Relaxed crystal structures

Sr2RhC2 (P-3m1), relaxed in r2SCAN:
{"group": "P-3m1", "cell": {"a": 4.766, "c": 5.327}, "sites": [["Sr", "2d", "1/3", "2/3", 0.259], ["Rh", "1a", 0, 0, 0], ["C", "2c", 0, 0, 0.3778]]}
